Relaxed structures: Fm-3m RbCl(100) on R-3c GaF3(10-14)

3 cells of RbCl(100) on 2 of GaF3(10-14), with [011] along [1-210]; the film is strained by +4.2% and +2.1% in the plane and −0.6% along its normal. The learned potential PET-MAD placed the film on the substrate, for up to three pairs of terminations. DFT then relaxed up to 6 Å on each side of the interface, with the rest of the substrate held and the rest of the film rigid, and the same atoms of each slab alone.

The interface (18 Cl, 84 F, 28 Ga and 18 Rb atoms), relaxed in r2SCAN+rVV10:
148
Lattice="4.8291 0 0 0 14.2005 0 0 0 50.4" pbc="T T F"
F 3.912 1.962 7.234
F 0.884 5.488 7.2
F 3.912 9.062 7.234
F 0.884 12.588 7.2
Ga 4.777 1.603 8.688
Ga 0.054 5.149 8.678
Ga 4.777 8.704 8.688
Ga 0.054 12.249 8.678
F 0.667 3.361 8.786
F 4.177 6.912 8.784
F 0.667 10.461 8.786
F 4.177 14.012 8.784
F 1.535 1.047 9.524
F 3.299 4.604 9.525
F 1.535 8.147 9.524
F 3.299 11.704 9.525
F 3.895 1.953 10.307
F 0.94 5.499 10.295
F 3.895 9.053 10.307
F 0.94 12.599 10.295
Ga 2.387 1.333 11.221
F 1.767 3.12 11.245
Ga 2.441 4.882 11.222
F 3.059 6.669 11.247
Ga 2.387 8.433 11.221
F 1.767 10.22 11.245
Ga 2.441 11.982 11.222
F 3.059 13.769 11.247
F 3.971 4.313 12.146
F 3.971 11.413 12.146
F 0.863 0.761 12.151
F 0.863 7.862 12.151
F 3.293 1.643 12.865
F 1.536 5.193 12.865
F 3.293 8.743 12.865
F 1.536 12.293 12.865
Ga 0 1.063 13.807
F 0.657 2.838 13.807
Ga 0 4.613 13.807
F 4.172 6.388 13.807
Ga 0 8.163 13.807
F 0.657 9.938 13.807
Ga 0 11.713 13.807
F 4.172 13.488 13.807
F 1.536 0.483 14.749
F 3.293 4.033 14.749
F 1.536 7.583 14.749
F 3.293 11.133 14.749
F 3.951 1.377 15.454
F 0.879 4.927 15.454
F 3.95 8.477 15.454
F 0.879 12.027 15.454
Ga 2.415 0.797 16.396
F 1.757 2.572 16.396
Ga 2.415 4.347 16.396
F 3.072 6.122 16.396
Ga 2.415 7.897 16.396
F 1.757 9.672 16.396
Ga 2.415 11.447 16.396
F 3.072 13.222 16.396
F 0.879 0.217 17.338
F 3.951 3.767 17.338
F 0.879 7.317 17.338
F 3.95 10.867 17.338
F 3.293 1.111 18.043
F 1.536 4.661 18.043
F 3.293 8.211 18.043
F 1.536 11.762 18.043
Ga 0 0.531 18.985
F 0.657 2.306 18.985
Ga 0 4.081 18.985
F 4.172 5.856 18.985
Ga 0 7.632 18.985
F 0.657 9.407 18.985
Ga 0 11.182 18.985
F 4.172 12.957 18.985
F 1.524 7.079 19.948
F 3.283 10.586 19.87
F 1.558 14.17 19.905
F 3.293 3.545 19.976
F 3.976 0.856 20.631
F 0.871 4.381 20.634
F 3.907 7.928 20.616
F 0.854 11.496 20.642
Ga 2.428 10.922 21.484
F 3.091 12.675 21.487
Ga 2.466 0.272 21.551
F 1.763 2.01 21.606
Ga 2.343 3.814 21.644
Ga 2.4 7.362 21.626
F 1.773 9.178 21.551
F 3.004 5.58 21.678
F 3.947 10.286 22.441
F 0.901 13.874 22.388
F 3.876 3.233 22.53
F 0.825 6.839 22.476
F 3.374 0.491 23.226
F 3.351 7.729 23.233
F 1.681 11.27 23.217
F 1.32 4.029 23.274
Ga 0.105 10.652 23.938
F 0.782 8.946 23.982
F 4.143 12.377 23.958
Ga 0.131 14.066 24.082
Ga 0.047 7.14 24.236
Ga 4.606 3.528 24.27
F 4.114 5.372 24.321
F 0.475 1.674 24.412
F 3.008 3.017 24.936
F 1.57 6.518 24.924
F 1.628 13.475 24.876
F 4.792 10.718 25.704
Cl 4.152 7.935 26.309
Cl 0.269 3.615 26.677
Rb 2.346 11.341 26.731
Rb 2.241 1.301 26.754
Rb 2.628 5.431 26.928
Cl 4.536 13.608 26.954
Rb 4.716 8.342 29.88
Cl 2.303 10.724 29.98
Cl 2.314 1.317 30.082
Rb 4.743 3.59 30.061
Cl 2.303 5.974 30.088
Rb 4.725 13.144 30.084
Rb 2.309 1.255 33.286
Cl 4.724 3.621 33.286
Rb 2.309 5.988 33.286
Cl 4.724 8.355 33.286
Rb 2.309 10.722 33.286
Cl 4.724 13.088 33.286
Cl 2.309 1.255 36.543
Rb 4.724 3.621 36.543
Cl 2.309 5.988 36.543
Rb 4.724 8.355 36.543
Cl 2.309 10.722 36.543
Rb 4.724 13.088 36.543
Rb 2.321 1.264 39.807
Cl 4.717 3.621 39.812
Rb 2.321 5.997 39.807
Cl 4.717 8.354 39.812
Rb 2.321 10.731 39.807
Cl 4.717 13.088 39.812
Rb 4.723 3.622 43.047
Rb 4.723 8.355 43.047
Rb 4.723 13.089 43.047
Cl 2.307 1.253 43.051
Cl 2.307 5.987 43.051
Cl 2.307 10.72 43.051

The strained slab of Fm-3m RbCl(100) alone (18 Cl and 18 Rb atoms), relaxed in r2SCAN+rVV10:
36
Lattice="4.8291 0 0 0 14.2005 0 0 0 30.24" pbc="T T F"
Rb 2.283 1.21 6.993
Cl 4.691 3.582 6.98
Rb 2.281 5.948 6.99
Cl 4.695 8.317 6.984
Rb 2.282 10.674 6.989
Cl 4.694 13.044 6.983
Cl 2.291 1.21 10.217
Rb 4.708 3.577 10.217
Cl 2.286 5.946 10.214
Rb 4.712 8.31 10.221
Cl 2.299 10.677 10.218
Rb 4.71 13.037 10.221
Rb 2.304 1.181 13.496
Cl 4.718 3.548 13.496
Rb 2.304 5.914 13.496
Cl 4.718 8.281 13.496
Rb 2.304 10.648 13.496
Cl 4.718 13.015 13.496
Cl 2.304 1.181 16.752
Rb 4.718 3.548 16.752
Cl 2.304 5.914 16.752
Rb 4.718 8.281 16.752
Cl 2.304 10.648 16.752
Rb 4.718 13.015 16.752
Rb 2.315 1.19 20.016
Cl 4.711 3.547 20.021
Rb 2.315 5.923 20.016
Cl 4.711 8.28 20.021
Rb 2.315 10.657 20.016
Cl 4.711 13.014 20.021
Cl 2.301 1.179 23.26
Rb 4.717 3.548 23.256
Cl 2.301 5.913 23.26
Rb 4.717 8.282 23.256
Cl 2.301 10.646 23.26
Rb 4.717 13.015 23.256
